Relaxed point defects in Ti5Ge3 (I4/mcm)

Each is one defect in a periodic cell, named by the atoms that it adds and removes. Nearby atoms may have rearranged, and its site needn't be the most stable one. Unless it was free, the lattice is the bulk crystal's, which may come from another functional.

One Ti vacancy (Ge18Ti29), relaxed in PBEsol:
47
Lattice="0 9.9484 0 -9.9484 0 0 4.9742 -4.9742 7.5033" pbc="T T T"
Ge -1.619 3.355 0.053
Ge -8.329 6.594 0.053
Ti -4.974 0 1.251
Ge 0 0 1.251
Ge -4.974 4.974 1.251
Ge 1.619 3.355 2.448
Ge -1.619 6.594 2.448
Ge -6.584 -1.61 2.519
Ti -2.199 -0.78 2.514
Ti -7.75 0.78 2.514
Ge -3.364 1.61 2.519
Ti -0.789 2.169 2.503
Ti -5.754 2.776 2.514
Ti -2.806 4.186 2.503
Ti -7.143 5.763 2.503
Ti -4.194 7.173 2.514
Ti 0.789 7.78 2.503
Ti 0 4.974 3.526
Ti -4.974 0 3.76
Ge 0 0 3.756
Ge -4.974 4.974 3.756
Ge -1.577 3.397 4.937
Ge 1.577 6.551 4.937
Ti -5.773 -2.774 5.023
Ti -0.799 -2.2 4.981
Ti 2.2 -0.799 5.023
Ti -2.2 0.799 5.023
Ti 0.799 2.2 4.981
Ti -4.175 2.774 5.023
Ti 2.774 4.175 4.981
Ti -2.774 5.773 4.981
Ge -3.397 -1.577 5.067
Ge -6.551 1.577 5.067
Ge 0 0 6.248
Ge -4.974 4.974 6.248
Ti 0 4.974 6.244
Ti -4.974 0 6.478
Ti 2.776 -4.194 7.49
Ge -1.61 -3.364 7.486
Ti -4.186 -2.806 7.501
Ti 0.78 -2.199 7.49
Ti -2.169 -0.789 7.501
Ti 2.169 0.789 7.501
Ti -0.78 2.199 7.49
Ti 4.186 2.806 7.501
Ge 1.61 3.364 7.486
Ti -2.776 4.194 7.49

One Ge vacancy (Ge17Ti30), relaxed in PBEsol:
47
Lattice="0 9.9484 0 -9.9484 0 0 4.9742 -4.9742 7.5033" pbc="T T T"
Ti -2.202 0.778 0.03
Ge -6.591 1.615 0.004
Ti -9.171 2.202 0.03
Ge -1.615 3.357 0.004
Ge -8.333 6.591 0.004
Ti -0.778 7.747 0.03
Ge -3.357 8.333 0.004
Ti -7.747 9.171 0.03
Ti -4.974 0 1.251
Ge -4.974 4.974 1.251
Ti 0 4.974 1.251
Ge -6.591 -1.615 2.497
Ti -2.202 -0.778 2.472
Ti -7.747 0.778 2.472
Ge -3.357 1.615 2.497
Ti -0.778 2.202 2.472
Ti -5.757 2.793 2.515
Ge 1.615 3.357 2.497
Ti -2.793 4.191 2.515
Ti -7.156 5.757 2.515
Ge -1.615 6.591 2.497
Ti -4.191 7.156 2.515
Ti 0.778 7.747 2.472
Ge 0 0 3.58
Ti -4.974 0 3.749
Ti 0 4.974 3.749
Ge -4.974 4.974 3.817
Ti -5.757 -2.786 5.027
Ti -0.783 -2.188 4.977
Ge -3.36 -1.615 5.002
Ti 2.188 -0.783 4.977
Ti -2.188 0.783 4.977
Ge -6.589 1.615 5.002
Ti 0.783 2.188 4.977
Ti -4.192 2.786 5.027
Ge -1.615 3.36 5.002
Ti 2.786 4.192 5.027
Ti -2.786 5.757 5.027
Ge 1.615 6.589 5.002
Ge 0 0 6.188
Ti -4.974 0 6.256
Ti 0 4.974 6.256
Ge -4.974 4.974 6.424
Ti 0.783 -2.182 7.489
Ti -2.182 -0.783 7.489
Ti 2.182 0.783 7.489
Ti -0.783 2.182 7.489
